Relaxed structures from a DFT study of these cases:
- an O vacancy with added 2 H near the interface of amorphous Al2O3 on amorphous InGaZnO4
- an O vacancy near the interface of amorphous Al2O3 on amorphous InGaZnO4

They can include metastable forms and reference structures, such as a clean host or a free molecule. Learned potentials proposed many of the starting structures, and made any amorphous part.

A periodic cell (Al52Ga20H2In20O157Zn20, charge +1, net moment 1 μB), relaxed in r2SCAN:
271
Lattice="11 0 0 0 11 0 0 0 25.6374" pbc="T T T"
Ga 8.323 3.668 0.116
O 7.643 9.456 0.126
O 0.368 10.001 0.186
H 8.803 6.122 0.312
In 2.589 3.97 0.447
O 5.799 7.185 0.648
Zn 3.567 0.588 0.719
Zn 7.023 0.163 0.851
O 9.057 5.409 0.916
In 9.484 9.139 1.01
O 5.814 3.213 1.119
Ga 5.714 5.277 1.092
In 3.67 7.575 1.077
O 3.863 5.436 1.228
O 1.508 7.84 1.177
In 0.16 6.229 1.313
O 3.06 2.258 1.632
O 9.064 2.858 1.569
Zn 10.979 2.96 1.569
O 3.396 9.838 1.564
O 0.344 1.033 1.676
Zn 1.516 9.804 1.876
O 0.958 4.47 2.203
O 8.728 10.682 2.325
O 5.785 0.314 2.366
O 9.643 7.556 2.499
Ga 5.806 2.159 2.575
O 6.428 5.538 2.843
Ga 10.306 0.364 3.034
Zn 8.417 5.965 3.093
O 4.319 7.717 3.091
Ga 2.829 2.08 3.439
O 0.334 9.784 3.443
Zn 8.846 2.959 3.497
In 4.257 9.908 3.509
O 1.011 6.733 3.605
O 7.195 2.1 3.769
O 4.591 2.71 3.883
O 2.82 0.365 4.035
Zn 4.998 4.737 4.01
Ga 1.327 4.889 4.001
Ga 10.718 8.028 3.966
O 9.374 4.635 4.216
Zn 2.845 7.149 4.236
In 7.35 10.965 4.151
O 10.076 1.525 4.423
O 1.633 3.033 4.409
In 6.007 7.361 4.361
O 6.006 9.425 4.485
O 3.194 5.232 4.552
O 7.922 6.903 4.992
Zn 1.555 10.237 5.026
O 2.908 8.863 5.092
O 8.779 10.088 5.417
Ga 5.645 2.46 5.544
O 6.175 4.242 5.53
Zn 0.106 3.005 5.686
O 10.649 8.154 5.756
O 6.527 0.926 5.921
O 0.839 4.977 5.892
In 8.314 4.959 5.992
O 5.011 6.854 6.153
In 9.73 0.615 6.435
In 2.762 4.112 6.42
O 4.068 2.365 6.594
In 8.658 8.277 6.599
O 0.8 10.807 6.722
Zn 0.269 6.583 6.774
O 9.603 2.728 6.922
In 3.813 8.333 6.937
Zn 2.649 0.982 7.148
O 1.425 2.599 7.211
O 4.08 10.44 7.307
Zn 5.639 5.444 7.4
O 9.388 6.331 7.389
O 1.711 7.736 7.618
In 6.301 10.854 7.661
O 7.385 4.479 7.811
O 7.015 8.852 7.79
Ga 0.783 9.354 7.905
O 8.404 0.457 8.091
O 3.989 4.546 8.052
In 8.043 2.583 8.489
O 6.033 1.899 8.624
Ga 4.373 2.746 8.569
O 10.08 9.069 8.612
In 0.226 3.102 8.862
Zn 8.501 5.553 9.032
O 3.273 1.218 9.14
O 4.152 8.364 9.05
Ga 3.827 10.262 9.22
O 5.912 6.154 9.29
O 1.909 9.812 9.364
O 10.895 1.16 9.566
O 9.393 3.827 9.629
Zn 2.241 7.646 9.594
In 6.275 8.191 9.656
O 5.645 10.427 9.816
In 9.311 10.916 9.934
O 1.731 3.915 10.014
Ga 9.979 7.913 10.133
Zn 1.586 0.55 10.16
O 8.309 7.089 10.238
Ga 4.686 5.302 10.346
O 4.554 3.431 10.395
O 0.49 6.945 10.382
Zn 6.073 1.299 10.551
O 8.028 1.499 10.566
O 3.194 6.43 10.772
Ga 2.897 2.998 11.201
O 9.769 9.39 11.293
In 1.262 5.361 11.589
O 2.167 1.411 11.743
In 9.156 2.839 11.683
O 3.367 9.372 11.844
O 5.434 5.94 12.029
Zn 7.52 6.266 11.953
Ga 4.216 7.524 11.984
O 5.88 8.504 11.961
O 10.931 3.718 12.144
O 5.208 1.24 12.252
O 8.12 4.524 12.412
Zn 5 10.343 12.372
O 2.851 4.233 12.537
O 10.122 1.148 12.813
Ga 0.947 1.299 13.099
Ga 9.79 8.917 13.074
O 8.295 7.731 13.213
Ga 2.272 9.128 13.328
Zn 4.358 4.905 13.428
O 0.545 8.256 13.417
O 3.251 7.352 13.519
Ga 5.918 2.048 13.704
O 0.652 5.562 13.684
O 7.773 2.193 13.817
Ga 6.684 8.432 13.754
Al 10.984 3.979 13.888
O 1.484 10.753 13.938
O 5.864 3.852 14.047
Al 7.754 4.057 14.072
O 6.249 10.186 14.065
O 0.985 2.617 14.366
Al 0.673 6.963 14.647
O 9.476 9.919 14.565
In 9.294 1.051 14.796
O 9.479 3.868 14.853
O 7.467 5.557 15.071
O 3.088 9.231 15.121
O 5.743 7.599 15.227
Al 3.648 7.508 15.326
O 5.311 1.442 15.391
O 4.123 5.692 15.359
O 10.216 7.21 15.587
Al 1.907 10.422 15.667
Al 6.184 10.921 15.663
Al 5.822 5.661 15.834
O 1.977 6.771 15.78
O 3.053 3.39 15.874
Al 8.671 6.456 16.046
Al 9.819 8.946 16.004
Al 1.38 2.521 16.126
Al 2.481 5.051 16.124
O 7.827 0.278 16.235
O 2.209 0.981 16.326
Al 4.582 2.741 16.43
O 8.203 8.208 16.377
O 0.432 9.637 16.407
O 10.52 1.869 16.456
O 0.692 4.261 16.45
Al 9.839 3.574 16.691
O 5.73 4.08 16.807
O 5.541 9.75 16.805
Al 6.514 8.2 16.921
O 8.071 2.793 17.219
O 8.936 5.138 17.23
O 3.973 7.676 17.29
O 6.634 6.369 17.39
Al 7.285 4.305 17.62
O 2.702 10.135 17.729
Al 7.903 1.142 17.771
Al 4.19 9.32 17.838
O 4.264 1.883 17.934
O 2.593 5.22 17.895
O 1.522 2.511 18.132
Al 0.955 9.54 18.117
Al 2.606 1.012 18.159
Al 2.757 6.887 18.328
Al 1.131 4.301 18.497
O 10.267 3.469 18.567
O 1.364 7.906 18.621
O 6.488 0.526 18.667
Al 10.881 1.778 18.718
O 6.767 8.492 18.714
O 10.192 9.056 18.651
O 9.312 0.806 18.781
O 0.84 0.165 18.879
O 0.115 5.702 19.03
Al 7.214 6.78 19.133
O 7.468 4.68 19.348
Al 9.442 4.991 19.284
Al 10.669 7.406 19.335
O 8.934 6.785 19.398
Al 5.081 1.466 19.458
O 4.579 9.335 19.632
Al 9.491 10.301 19.678
Al 6.404 9.96 19.768
O 3.337 0.817 19.919
O 3.515 6.751 19.929
O 1.919 4.206 20.276
O 5.937 2.785 20.422
O 5.984 6.374 20.353
O 0.446 1.877 20.526
O 8 10.154 20.526
Al 0.991 0.17 20.741
Al 6.151 4.611 20.744
Al 4.881 7.748 20.718
O 5.592 0.315 20.912
O 2.043 9.7 20.854
Al 2.994 5.428 20.963
Al 3.752 10.386 20.977
O 9.714 4.652 21.051
O 0.048 7.464 21.089
O 10.432 10.395 21.128
Al 1.375 2.997 21.437
O 6.222 8.739 21.487
O 4.412 4.563 21.624
Al 6.535 1.655 21.723
Al 1.701 8.1 21.697
Al 0.131 5.665 21.778
O 3.649 8.284 21.974
O 1.9 6.281 22.051
Al 7.627 9.54 22.124
O 8.209 2.197 22.203
O 7.169 4.779 22.299
O 2.756 2.398 22.434
Al 8.768 3.938 22.352
O 1.072 0.36 22.587
O 0.606 4.006 22.619
O 3.895 10.884 22.788
Al 4.17 3.335 22.879
Al 10.623 10.303 22.883
O 9.079 9.035 22.995
O 7.104 0.049 23.091
O 5.604 2.294 23.111
O 10.16 6.002 23.243
Al 2.526 0.86 23.319
O 0.652 8.723 23.302
Al 10.096 7.681 23.509
O 5.098 6.497 23.577
Al 4.184 7.947 23.596
Al 6.579 5.706 23.684
Al 8.415 1.288 23.753
Al 5.385 10.828 23.758
O 9.947 0.486 24.143
O 9.284 3.697 24.088
H 7.543 7.117 24.199
O 5.43 9.113 24.209
Al 0.05 4.168 24.265
O 4.1 3.471 24.639
O 2.884 8.121 24.734
O 2.179 0.687 24.987
Al 5.671 2.544 25.035
O 7.497 1.933 25.133
O 6.781 4.696 25.124
Al 1.155 8.473 25.114
Al 6.591 8.214 25.172
O 5.215 0.762 25.253
O 0.49 2.696 25.26
O 1.059 5.237 25.263
O 10.362 7.705 25.29
Al 0.446 0.863 25.458

A periodic cell (Al52Ga20H2In20O157Zn20, charge +2), relaxed in r2SCAN:
271
Lattice="11 0 0 0 11 0 0 0 25.6374" pbc="T T T"
Ga 8.325 3.661 0.115
O 7.633 9.442 0.142
O 0.366 10.009 0.205
H 8.779 6.129 0.348
In 2.588 3.966 0.434
Zn 3.557 0.59 0.714
O 5.804 7.183 0.671
Zn 6.961 0.138 0.815
O 9.047 5.417 0.948
In 9.483 9.146 1.001
O 5.816 3.207 1.128
Ga 5.712 5.274 1.096
In 3.672 7.567 1.076
O 3.861 5.426 1.243
O 1.511 7.848 1.191
In 0.161 6.24 1.304
Zn 10.977 2.976 1.55
O 3.057 2.26 1.632
O 9.063 2.862 1.575
O 3.403 9.844 1.571
O 0.346 1.051 1.677
Zn 1.524 9.808 1.876
O 0.933 4.484 2.218
O 5.797 0.308 2.38
O 8.748 10.664 2.351
O 9.65 7.566 2.502
Ga 5.821 2.153 2.579
O 6.425 5.542 2.857
Ga 10.319 0.37 3.033
Zn 8.428 5.958 3.079
O 4.32 7.716 3.093
Ga 2.835 2.08 3.436
Zn 8.851 2.955 3.497
O 0.351 9.793 3.452
In 4.267 9.906 3.508
O 1.016 6.741 3.624
O 7.204 2.092 3.778
O 4.599 2.703 3.884
O 2.835 0.368 4.042
Zn 4.994 4.726 4.008
Ga 1.327 4.894 4.003
Ga 10.726 8.04 3.962
In 7.362 10.955 4.144
O 9.36 4.63 4.228
Zn 2.848 7.15 4.234
In 6.009 7.353 4.347
O 10.086 1.52 4.433
O 1.646 3.035 4.414
O 6.018 9.416 4.48
O 3.196 5.231 4.555
O 7.92 6.907 4.988
Zn 1.57 10.242 5.025
O 2.918 8.864 5.093
O 8.778 10.088 5.433
Ga 5.65 2.448 5.543
O 6.173 4.234 5.53
Zn 0.107 2.995 5.683
O 10.642 8.152 5.752
O 6.535 0.916 5.919
O 0.837 4.968 5.893
In 8.296 4.969 5.987
O 5.02 6.853 6.146
In 9.733 0.609 6.445
In 2.761 4.089 6.404
O 4.073 2.349 6.59
In 8.661 8.274 6.603
O 0.797 10.797 6.714
Zn 0.268 6.58 6.761
O 9.614 2.707 6.931
In 3.821 8.328 6.932
Zn 2.656 0.975 7.153
O 1.426 2.584 7.207
O 4.083 10.433 7.299
Zn 5.63 5.438 7.403
O 9.386 6.325 7.38
O 1.713 7.734 7.604
In 6.309 10.846 7.657
O 7.389 4.475 7.806
O 7.016 8.839 7.785
Ga 0.785 9.349 7.9
O 3.982 4.536 8.028
O 8.408 0.446 8.099
In 8.047 2.579 8.492
O 6.039 1.898 8.621
Ga 4.377 2.744 8.566
O 10.08 9.062 8.595
In 0.231 3.086 8.865
Zn 8.508 5.544 9.032
O 4.155 8.358 9.039
O 3.285 1.205 9.138
Ga 3.836 10.254 9.213
O 5.902 6.146 9.287
O 1.914 9.802 9.354
O 10.918 1.127 9.518
O 9.399 3.818 9.622
Zn 2.24 7.639 9.584
In 6.272 8.181 9.656
O 5.663 10.416 9.787
In 9.322 10.926 9.944
O 1.73 3.912 10.006
Ga 9.976 7.911 10.121
Zn 1.6 0.533 10.167
O 8.304 7.089 10.221
O 4.549 3.434 10.383
Ga 4.686 5.302 10.365
O 0.482 6.936 10.357
Zn 6.077 1.284 10.546
O 8.034 1.5 10.559
O 3.191 6.435 10.768
Ga 2.896 2.999 11.199
O 9.76 9.389 11.277
In 1.254 5.359 11.582
O 2.162 1.413 11.738
In 9.142 2.837 11.705
O 3.364 9.383 11.837
O 5.877 8.509 11.945
O 5.43 5.947 12.032
Zn 7.516 6.278 11.958
Ga 4.212 7.532 11.983
O 10.925 3.716 12.138
O 5.21 1.24 12.24
O 8.114 4.536 12.403
Zn 4.984 10.347 12.4
O 2.855 4.243 12.522
O 10.12 1.137 12.796
Ga 0.943 1.299 13.099
Ga 9.787 8.926 13.068
O 8.289 7.745 13.195
Ga 2.268 9.134 13.326
Zn 4.348 4.911 13.443
O 0.539 8.259 13.397
O 3.246 7.361 13.514
Ga 5.918 2.053 13.694
O 0.647 5.567 13.666
O 7.777 2.2 13.788
Ga 6.68 8.436 13.754
Al 10.981 3.984 13.886
O 1.477 10.754 13.939
O 5.864 3.854 14.034
Al 7.748 4.069 14.067
O 6.236 10.188 14.061
O 0.982 2.62 14.358
Al 0.667 6.968 14.633
O 9.472 9.927 14.556
In 9.29 1.059 14.792
O 9.471 3.872 14.844
O 7.461 5.568 15.065
O 3.085 9.237 15.114
O 5.742 7.609 15.225
Al 3.639 7.514 15.326
O 5.307 1.45 15.379
O 4.12 5.7 15.357
O 10.207 7.215 15.567
Al 1.903 10.423 15.672
Al 6.175 10.928 15.662
Al 5.819 5.675 15.84
O 1.967 6.776 15.768
O 3.048 3.399 15.869
Al 8.667 6.461 16.045
Al 9.815 8.95 15.994
Al 1.375 2.526 16.122
Al 2.467 5.057 16.124
O 7.819 0.287 16.227
O 2.206 0.986 16.32
O 10.514 1.874 16.445
Al 4.579 2.749 16.424
O 0.682 4.267 16.437
O 8.203 8.216 16.375
O 0.426 9.635 16.41
Al 9.839 3.582 16.688
O 5.73 4.087 16.801
O 5.537 9.756 16.806
Al 6.516 8.211 16.925
O 8.072 2.798 17.215
O 8.938 5.145 17.227
O 3.962 7.682 17.285
O 6.634 6.378 17.391
Al 7.285 4.309 17.619
O 2.694 10.135 17.723
Al 7.902 1.147 17.768
Al 4.185 9.323 17.839
O 4.264 1.888 17.926
O 2.576 5.23 17.892
O 1.516 2.514 18.124
Al 0.947 9.538 18.123
Al 2.603 1.016 18.153
Al 2.755 6.892 18.334
Al 1.135 4.299 18.518
O 10.269 3.478 18.568
O 1.358 7.904 18.641
O 6.488 0.532 18.669
Al 10.879 1.781 18.721
O 6.767 8.498 18.717
O 10.191 9.057 18.667
O 9.309 0.81 18.78
O 0.837 0.166 18.88
O 0.127 5.695 19.108
Al 7.215 6.785 19.135
O 7.468 4.68 19.348
Al 9.437 4.988 19.301
O 8.935 6.782 19.399
Al 10.663 7.412 19.363
Al 5.079 1.473 19.452
O 4.577 9.338 19.634
Al 9.486 10.308 19.682
Al 6.402 9.967 19.77
O 3.338 0.822 19.912
O 3.533 6.744 19.92
O 1.956 4.179 20.269
O 5.934 2.789 20.426
O 5.995 6.379 20.365
O 0.447 1.881 20.525
O 7.996 10.156 20.532
Al 0.986 0.172 20.742
Al 6.154 4.615 20.747
Al 4.883 7.749 20.72
O 5.588 0.317 20.914
O 2.045 9.705 20.861
Al 3.006 5.423 20.954
Al 3.752 10.397 20.972
O 9.692 4.653 21.072
O 0.016 7.483 21.13
O 10.426 10.402 21.133
Al 1.391 2.988 21.436
O 6.216 8.74 21.5
O 4.421 4.571 21.639
Al 6.53 1.656 21.719
Al 1.702 8.103 21.699
Al 0.134 5.656 21.761
O 1.895 6.28 22.017
O 3.644 8.267 21.98
Al 7.632 9.529 22.127
O 8.205 2.182 22.212
O 7.162 4.768 22.311
O 2.767 2.39 22.438
Al 8.755 3.917 22.36
O 1.066 0.369 22.59
O 0.62 4.003 22.607
O 3.891 10.875 22.791
Al 4.177 3.332 22.88
Al 10.624 10.305 22.886
O 9.086 9.025 23.002
O 7.106 0.031 23.105
O 5.604 2.28 23.118
Al 2.525 0.856 23.319
O 10.226 5.985 23.278
O 0.666 8.735 23.314
Al 10.124 7.675 23.489
O 5.106 6.504 23.62
Al 4.182 7.949 23.601
Al 6.58 5.698 23.694
Al 8.406 1.266 23.757
Al 5.383 10.822 23.752
O 9.28 3.714 24.095
O 9.946 0.482 24.156
Al 0.046 4.22 24.243
H 7.555 7.105 24.215
O 5.424 9.114 24.225
O 4.108 3.469 24.643
O 2.885 8.12 24.747
O 2.173 0.69 24.989
Al 5.676 2.542 25.037
O 7.497 1.929 25.136
O 6.782 4.692 25.139
Al 1.157 8.481 25.122
Al 6.585 8.197 25.169
O 5.22 0.753 25.261
O 0.492 2.721 25.252
O 1.075 5.249 25.273
O 10.367 7.71 25.291
Al 0.44 0.88 25.453

A periodic cell (Al52Ga20H2In20O157Zn20), relaxed in r2SCAN:
271
Lattice="11 0 0 0 11 0 0 0 25.6374" pbc="T T T"
O 7.597 9.334 0.14
O 0.267 9.889 0.225
Ga 8.326 3.736 0.27
In 2.592 3.895 0.541
Zn 3.501 0.545 0.687
O 5.764 7.261 0.723
Zn 6.662 10.812 0.814
In 9.408 9.027 1.041
O 9.038 5.294 1.084
Ga 5.745 5.365 1.117
In 3.63 7.546 1.082
O 1.454 7.709 1.099
O 5.842 3.225 1.21
O 3.88 5.403 1.206
In 0.013 6.114 1.157
O 9.088 2.649 1.602
Zn 10.986 2.861 1.631
O 3.344 9.817 1.639
O 0.37 0.925 1.73
O 3.05 2.151 1.715
Zn 1.459 9.636 1.832
O 0.973 4.423 2.173
O 5.765 0.234 2.462
O 9.669 7.495 2.524
O 8.764 10.501 2.486
Ga 5.835 2.087 2.585
O 6.425 5.55 2.897
Zn 8.491 5.766 2.929
Ga 10.331 0.258 3.079
O 4.315 7.677 3.112
Ga 2.861 1.984 3.508
Zn 8.872 2.85 3.501
O 0.394 9.694 3.486
In 4.245 9.85 3.563
O 1.069 6.682 3.668
O 7.193 2.036 3.825
O 4.624 2.649 3.909
Zn 5.021 4.662 3.999
Ga 1.351 4.842 3.969
Ga 10.745 7.938 3.966
In 7.383 10.881 4.183
O 2.904 0.34 4.271
O 9.368 4.526 4.263
Zn 2.886 7.079 4.276
In 6.058 7.307 4.32
O 1.634 2.986 4.393
O 10.103 1.425 4.485
O 3.224 5.151 4.549
O 6.013 9.364 4.534
O 7.946 6.886 5.044
Zn 1.556 10.133 5.049
O 2.932 8.789 5.146
Ga 5.721 2.4 5.526
O 6.2 4.2 5.541
O 8.778 10.042 5.523
Zn 0.116 2.944 5.666
O 10.674 8.099 5.763
O 0.862 4.907 5.894
O 6.605 0.883 5.971
In 8.299 4.972 5.975
O 5.046 6.794 6.131
In 2.789 4.036 6.388
In 9.772 0.542 6.511
O 4.138 2.317 6.591
In 8.692 8.221 6.631
O 0.822 10.736 6.743
Zn 0.305 6.524 6.753
In 3.881 8.272 6.949
O 9.706 2.634 7.018
Zn 2.737 0.91 7.07
O 1.487 2.515 7.183
O 4.143 10.377 7.311
Zn 5.654 5.378 7.383
O 9.43 6.279 7.408
O 1.745 7.673 7.625
In 6.353 10.803 7.689
O 7.43 4.436 7.807
O 7.039 8.796 7.815
Ga 0.81 9.284 7.909
O 3.993 4.5 8.032
O 8.432 0.412 8.169
In 8.073 2.552 8.516
O 6.063 1.877 8.643
Ga 4.393 2.703 8.555
O 10.104 9.021 8.603
In 0.244 3.046 8.801
Zn 8.542 5.51 9.04
O 3.316 1.158 9.107
O 4.189 8.317 9.06
Ga 3.864 10.213 9.221
O 5.921 6.104 9.271
O 1.943 9.756 9.356
O 10.937 1.107 9.521
O 9.438 3.801 9.645
Zn 2.246 7.598 9.589
In 6.3 8.137 9.666
O 5.684 10.391 9.819
O 1.692 3.898 10.006
In 9.341 10.948 10.03
Zn 1.638 0.521 10.102
Ga 9.979 7.898 10.127
O 8.313 7.063 10.229
Ga 4.686 5.278 10.335
O 4.535 3.411 10.381
O 0.481 6.923 10.381
Zn 6.089 1.279 10.551
O 8.041 1.526 10.592
O 3.195 6.401 10.764
Ga 2.878 3.005 11.19
O 9.753 9.366 11.293
In 1.21 5.33 11.597
O 2.174 1.398 11.689
In 9.183 2.862 11.719
O 3.392 9.366 11.805
O 5.432 5.929 12.011
Zn 7.521 6.286 11.967
Ga 4.224 7.509 11.964
O 5.901 8.482 11.952
O 5.206 1.226 12.232
O 10.951 3.693 12.248
O 8.111 4.543 12.384
Zn 5.012 10.328 12.368
O 2.839 4.231 12.532
O 10.111 1.068 12.727
Ga 0.93 1.277 13.023
Ga 9.801 8.942 13.095
O 8.309 7.752 13.21
Ga 2.292 9.133 13.298
Zn 4.353 4.896 13.423
O 0.551 8.285 13.4
O 3.256 7.37 13.495
O 0.614 5.618 13.647
Ga 5.931 2.041 13.672
O 7.787 2.191 13.752
Ga 6.7 8.448 13.757
O 1.524 10.762 13.888
O 5.872 3.844 14.008
Al 0.058 4.006 14.034
Al 7.749 4.071 14.045
O 6.265 10.204 14.046
O 0.987 2.528 14.323
Al 0.661 7.001 14.64
O 9.491 9.944 14.583
In 9.314 1.074 14.764
O 9.44 3.83 14.826
O 7.467 5.596 15.021
O 3.124 9.259 15.083
O 5.739 7.627 15.205
O 4.13 5.717 15.326
Al 3.656 7.534 15.308
O 5.324 1.461 15.362
O 10.216 7.255 15.599
Al 1.95 10.459 15.624
O 1.985 6.803 15.743
Al 6.196 10.944 15.651
O 3.075 3.418 15.816
Al 5.829 5.711 15.811
Al 8.652 6.505 16.027
Al 1.406 2.534 16.069
O 0.672 4.28 16.106
Al 2.461 5.069 16.067
Al 9.834 8.994 16.057
O 7.837 0.318 16.211
O 2.252 1.014 16.295
O 8.19 8.258 16.345
O 10.53 1.885 16.44
Al 4.601 2.776 16.391
O 0.475 9.689 16.357
Al 9.823 3.585 16.649
O 5.746 4.119 16.759
O 5.538 9.773 16.779
Al 6.514 8.238 16.917
O 8.075 2.819 17.22
O 8.926 5.158 17.176
O 3.972 7.695 17.272
O 6.643 6.413 17.352
Al 7.284 4.335 17.597
O 2.735 10.188 17.695
Al 7.909 1.164 17.762
O 2.535 5.234 17.839
Al 4.199 9.34 17.836
O 4.301 1.951 17.91
Al 2.64 1.074 18.131
O 1.536 2.59 18.051
Al 0.991 9.607 18.068
Al 2.735 6.906 18.298
O 10.314 3.526 18.487
O 1.375 7.973 18.547
O 10.188 9.117 18.54
O 6.49 0.551 18.634
Al 1.143 4.332 18.586
Al 10.895 1.811 18.661
O 6.744 8.524 18.7
O 0.872 0.216 18.843
O 9.332 0.838 18.751
O 0.107 5.773 18.848
Al 7.208 6.811 19.126
Al 9.456 5.066 19.197
O 7.455 4.766 19.305
O 8.942 6.855 19.315
Al 10.695 7.458 19.256
Al 5.123 1.536 19.451
O 4.559 9.386 19.622
Al 9.504 10.327 19.649
Al 6.395 9.997 19.778
O 3.342 0.924 19.879
O 3.464 6.784 19.91
O 1.843 4.276 20.297
O 5.961 6.427 20.341
O 6.012 2.815 20.412
O 0.454 1.93 20.457
O 8.011 10.205 20.49
Al 0.996 0.216 20.732
Al 6.134 4.636 20.713
Al 4.858 7.804 20.701
O 5.578 0.384 20.877
O 9.752 4.729 20.929
O 2.103 9.773 20.872
Al 3.778 10.532 20.948
Al 2.949 5.485 20.985
O 0.117 7.49 20.984
O 10.461 10.379 21.091
O 6.203 8.845 21.443
Al 1.309 3.042 21.457
O 4.373 4.555 21.509
Al 6.622 1.714 21.775
Al 0.058 5.787 21.791
Al 1.683 8.167 21.76
O 3.656 8.203 22.009
O 1.843 6.287 22.117
Al 7.604 9.67 22.118
O 8.266 2.401 22.21
O 7.116 4.828 22.283
Al 8.848 4.243 22.395
O 1.028 0.486 22.545
O 2.696 2.519 22.486
O 0.457 4.029 22.62
O 3.875 10.976 22.771
Al 10.631 10.267 22.877
O 7.087 0.194 22.986
Al 4.158 3.421 22.985
O 9.739 5.979 23.041
O 9.033 9.065 22.991
O 5.559 2.282 23.139
Al 2.484 0.929 23.332
O 0.768 8.848 23.267
Al 6.173 5.42 23.647
Al 4.256 8.194 23.626
Al 5.409 0.051 23.709
H 4.688 4.847 23.745
O 5.635 7.054 23.724
Al 8.652 1.712 23.825
Al 9.367 7.495 23.768
O 9.979 0.531 24.16
O 9.346 3.575 24.163
Al 0.129 3.909 24.318
O 5.42 9.373 24.299
H 7.885 7.191 24.47
O 2.919 8.094 24.739
O 3.934 3.069 24.786
O 2.129 0.489 24.969
Al 6.522 8.105 25.023
Al 1.104 8.4 25.003
O 7.487 2.111 25.102
Al 5.688 2.543 25.133
O 6.737 4.75 25.184
O 1.041 5.111 25.209
O 10.35 7.63 25.224
O 0.577 2.543 25.333
O 5.263 0.765 25.355
Al 0.416 0.722 25.495
